Relaxed point defects in Hf6CN2 (P-31m)

Each is one defect in a periodic cell, named by the atoms that it adds and removes. Nearby atoms may have rearranged, and its site needn't be the most stable one. Unless it was free, the lattice is the bulk crystal's, which may come from another functional.

Dy in place of one Hf atom (C6DyHf35N12), relaxed in r2SCAN:
54
Lattice="-8.4162 -4.8591 0 8.4162 -4.8591 0 16.8324 0 10.4224" pbc="T T T"
C -2.81 -4.857 0.002
Hf 4.69 -8.066 1.264
Hf 1.876 -6.457 1.259
Hf 7.454 -6.491 1.266
Hf -0.929 -4.857 1.272
Hf 4.677 -4.857 1.261
Hf 1.876 -3.256 1.259
Hf 7.454 -3.222 1.265
Hf 4.691 -1.647 1.264
Dy 10.307 -4.857 1.386
Hf 6.556 -8.089 3.935
Hf 3.747 -6.499 3.912
Hf 0.934 -4.856 3.929
Hf 6.572 -4.857 3.918
Hf 3.747 -3.214 3.913
Hf 6.556 -1.623 3.935
Hf 9.35 -6.508 4.002
Hf 12.186 -4.857 4.002
Hf 9.35 -3.205 4.002
N 8.423 -8.099 5.224
N 5.617 -6.471 5.201
N 11.234 -6.482 5.244
C 2.821 -4.856 5.194
C 8.42 -4.857 5.242
C 14.041 -4.856 5.227
N 5.617 -3.242 5.201
N 11.234 -3.231 5.243
N 8.423 -1.614 5.224
Hf 10.298 -8.102 6.489
Hf 7.475 -6.485 6.496
Hf 13.102 -6.49 6.497
Hf 4.692 -4.857 6.456
Hf 10.303 -4.856 6.519
Hf 15.916 -4.856 6.492
Hf 7.474 -3.228 6.496
Hf 13.103 -3.223 6.497
Hf 10.299 -1.61 6.489
Hf 12.165 -8.096 9.119
Hf 14.969 -6.472 9.138
Hf 6.523 -4.857 9.123
Hf 17.749 -4.856 9.136
Hf 14.968 -3.24 9.138
Hf 12.165 -1.617 9.119
Hf 9.357 -6.477 9.165
Hf 12.143 -4.857 9.166
Hf 9.357 -3.237 9.165
C 16.778 -9.716 10.389
N 14.025 -8.1 10.408
N 19.666 -8.047 10.389
N 16.832 -6.477 10.421
C 19.641 -4.857 10.403
N 16.833 -3.236 10.42
N 19.666 -1.666 10.389
N 14.025 -1.613 10.408

Dy in place of one C atom (C5DyHf36N12), relaxed in r2SCAN:
54
Lattice="-8.4162 -4.8591 0 8.4162 -4.8591 0 16.8324 0 10.4224" pbc="T T T"
N 0.002 -6.534 0.003
C -2.822 -4.894 0.007
N -5.656 -3.268 0.004
Dy 0.262 -9.272 0.257
Hf 1.854 -6.512 1.22
Hf 4.648 -4.902 1.226
Hf 1.851 -3.287 1.226
Hf 4.673 -8.122 1.281
Hf 7.37 -6.677 1.327
Hf -0.949 -4.876 1.28
Hf 4.666 -1.642 1.286
Hf 10.694 -4.982 1.565
Hf 7.176 -2.951 1.564
Hf 6.564 -8.073 3.947
Hf 3.76 -6.486 3.891
Hf 9.359 -6.468 3.926
Hf 0.924 -4.848 3.891
Hf 6.556 -4.85 3.926
Hf 3.769 -3.196 3.894
Hf 9.359 -3.232 3.892
Hf 12.187 -4.845 4.01
Hf 6.548 -1.59 4.01
C 2.829 -4.824 5.124
N 8.429 -8.081 5.21
N 5.625 -6.462 5.21
N 11.223 -6.466 5.223
C 8.427 -4.845 5.198
N 5.626 -3.235 5.223
N 11.221 -3.232 5.2
N 8.427 -1.619 5.2
C 14.049 -4.827 5.288
Hf 10.31 -1.585 6.398
Hf 10.298 -8.084 6.466
Hf 7.487 -6.473 6.498
Hf 13.095 -6.479 6.524
Hf 10.295 -4.85 6.499
Hf 15.944 -4.856 6.514
Hf 4.688 -4.844 6.466
Hf 7.489 -3.231 6.499
Hf 13.076 -3.2 6.514
Hf 9.522 -2.948 8.79
Hf 12.146 -8.123 9.125
Hf 9.403 -6.667 9.072
Hf 6.362 -4.911 9.072
Hf 17.762 -4.873 9.103
Hf 12.152 -1.634 9.102
Hf 14.966 -6.537 9.193
Hf 12.108 -4.887 9.193
Hf 14.936 -3.29 9.164
C 19.621 -4.894 10.388
N 16.816 -3.303 10.407
N 22.368 -3.258 10.403
N 13.985 -1.668 10.407
N 19.664 -1.697 10.403

Dy in place of one N atom (C6DyHf36N11), relaxed in r2SCAN:
54
Lattice="-8.4162 -4.8591 0 8.4162 -4.8591 0 16.8324 0 10.4224" pbc="T T T"
C -2.796 -4.901 0.012
N -5.582 -3.307 0.016
N -0.012 -3.313 0.007
N 5.579 -3.307 0.028
N -2.817 -1.66 0.03
N 2.802 -1.65 0
C -0.017 -0.056 0.028
Hf 1.836 -3.288 1.213
Hf 4.683 -8.118 1.31
Hf 7.461 -6.522 1.301
Hf 4.641 -4.905 1.287
Hf 10.285 -4.914 1.263
Hf 7.418 -3.355 1.35
Hf 4.661 -1.686 1.26
Hf 2.091 -6.617 1.5
Hf -1.157 -4.691 1.598
Hf 9.337 -6.463 3.898
Hf 0.932 -4.861 3.897
Hf 12.181 -4.825 3.922
Hf 3.763 -3.232 3.893
Hf 6.546 -8.049 4.012
Hf 3.77 -6.481 3.98
Hf 6.54 -4.851 3.963
Hf 9.359 -3.226 3.952
Hf 6.55 -1.618 3.959
N 11.245 -6.428 5.122
N 8.416 -8.089 5.193
C 2.81 -4.855 5.186
C 8.422 -4.847 5.228
C 14.038 -4.845 5.234
N 5.618 -3.232 5.225
N 11.226 -3.224 5.226
N 8.421 -1.605 5.232
N 5.621 -6.446 5.299
Hf 10.316 -8.012 6.324
Hf 7.509 -6.479 6.534
Hf 13.087 -6.468 6.471
Hf 4.656 -4.831 6.525
Hf 10.314 -4.841 6.483
Hf 15.908 -4.85 6.508
Hf 7.483 -3.23 6.509
Hf 13.093 -3.226 6.538
Hf 10.286 -1.611 6.493
Hf 18.059 -4.415 8.65
Hf 14.702 -6.579 9.015
Hf 12.167 -8.098 9.145
Hf 9.369 -6.466 9.148
Hf 9.447 -3.467 9.068
Hf 12.167 -4.897 9.165
Hf 14.977 -3.287 9.213
Hf 12.138 -1.678 9.204
Hf 14.938 -0.055 9.211
Dy 17.01 -5.924 10.194
C 19.562 -4.932 10.417
